Relaxed structures: Zn0.6875Cd0.3125Se/Cd0.8125Mg0.1875S on CdS0.8125Se0.1875(001)

Each layer is strained to the substrate's lattice, and an alloy is one quasirandom cell.

Bulk Cd0.8125Mg0.1875S, strained in its (001) plane (13 Cd, 3 Mg and 16 S atoms), relaxed in r2SCAN+rVV10:
32
Lattice="8.358 0 0 0 8.358 0 0 0 11.3654" pbc="T T T"
Mg 4.204 4.18 0.728
Cd 8.347 4.182 0.743
Cd 4.19 8.35 0.713
Cd 8.34 8.354 0.728
S 2.155 4.178 2.078
S 6.214 4.244 2.138
S 2.092 8.355 2.146
S 6.259 8.307 2.196
Cd 6.244 2.112 3.542
Cd 2.109 2.109 3.552
Cd 2.112 6.244 3.561
Mg 6.259 6.259 3.551
S 8.306 6.26 4.907
S 8.355 2.092 4.958
S 4.178 2.155 5.026
S 4.243 6.213 4.966
Mg 4.18 4.204 6.375
Cd 8.35 4.19 6.39
Cd 4.182 8.347 6.36
Cd 8.354 8.34 6.375
S 2.145 4.184 7.748
S 6.204 4.179 7.758
S 2.095 8.353 7.813
S 6.262 8.355 7.821
Cd 2.109 2.109 9.234
Cd 6.247 2.107 9.232
Cd 2.107 6.247 9.237
Cd 6.247 6.247 9.234
S 8.355 6.262 10.648
S 4.184 2.145 10.72
S 8.353 2.095 10.656
S 4.179 6.204 10.71

A superlattice of the two layers (25 Cd, 5 Mg, 24 S, 24 Se and 18 Zn atoms), relaxed in r2SCAN:
96
Lattice="8.358 0 0 0 8.358 0 0 0 33.9861" pbc="T T T"
Zn 4.191 4.194 0.745
Cd 4.199 8.34 0.723
Zn 8.348 8.345 0.687
Zn 8.346 4.192 0.752
Se 2.087 4.194 2.09
Se 6.271 4.19 2.134
Se 1.968 8.344 2.119
Se 6.399 8.343 2.167
Zn 2.052 2.09 3.421
Zn 6.305 2.089 3.459
Zn 2.052 6.268 3.457
Zn 6.308 6.265 3.509
Se 4.165 1.981 4.711
Se 0.011 2.097 4.831
Se 4.155 6.369 4.764
Se 0.027 6.258 4.886
Zn 0.013 0.02 6.207
Zn 4.14 0.017 6.194
Zn 0.014 4.155 6.205
Cd 4.131 4.153 6.215
Se 6.256 0.002 7.504
Se 2.079 0.106 7.613
Se 6.376 4.175 7.592
Se 1.95 4.064 7.702
Zn 2.037 2.069 9.143
Cd 2.037 6.285 9.131
Cd 6.32 6.29 9.147
Cd 6.313 2.065 9.158
Se 4.063 2.186 10.549
Se 0.108 2.047 10.703
Se 4.174 6.155 10.663
Se 0.005 6.28 10.816
Zn 0.023 0.012 12.134
Cd 4.154 0.026 12.067
Zn 0.019 4.135 12.071
Zn 4.152 4.137 12.055
Se 6.262 4.144 13.393
Se 2.09 4.16 13.45
Se 6.356 0.019 13.523
Se 2.002 0.009 13.583
Zn 6.276 2.118 14.831
Zn 2.086 6.232 14.829
Zn 6.276 6.231 14.774
Zn 2.084 2.12 14.87
Se 4.197 6.202 16.13
Se 8.344 6.243 16.134
Se 4.195 2.148 16.179
Se 8.344 2.111 16.186
Mg 4.201 4.194 17.74
Cd 4.202 8.337 17.69
Cd 8.336 8.338 17.745
Cd 8.337 4.197 17.789
S 2.165 4.19 19.106
S 6.194 4.254 19.177
S 6.252 8.298 19.223
S 2.108 8.352 19.154
Cd 2.119 2.106 20.578
Cd 6.245 2.109 20.579
Cd 2.121 6.257 20.606
Mg 6.252 6.262 20.602
S 0.005 2.1 21.995
S 4.247 6.209 22.027
S 8.307 6.266 21.953
S 4.18 2.156 22.073
Mg 4.187 4.195 23.439
Cd 8.357 4.195 23.449
Cd 0 8.35 23.432
Cd 4.188 8.35 23.422
S 2.155 4.189 24.822
S 6.208 4.184 24.831
S 2.101 0.004 24.879
S 6.267 0.006 24.89
Cd 2.123 2.113 26.32
Cd 6.246 2.112 26.319
Cd 2.122 6.258 26.318
Cd 6.244 6.257 26.317
S 0.001 2.088 27.74
S 0.003 6.283 27.726
S 4.189 2.148 27.831
S 4.184 6.218 27.819
Cd 8.348 0 29.207
Mg 4.196 4.189 29.205
Cd 8.35 4.191 29.171
Cd 4.195 8.356 29.22
S 2.136 4.185 30.54
S 6.232 4.248 30.588
S 2.087 0.004 30.659
S 6.278 8.303 30.707
Cd 6.29 2.138 32.027
Mg 6.291 6.23 32.04
Cd 2.069 2.139 32.051
Cd 2.073 6.229 32.063
S 4.247 6.136 33.401
S 8.351 2.111 33.535
S 4.187 2.22 33.463
S 8.3 6.246 33.477
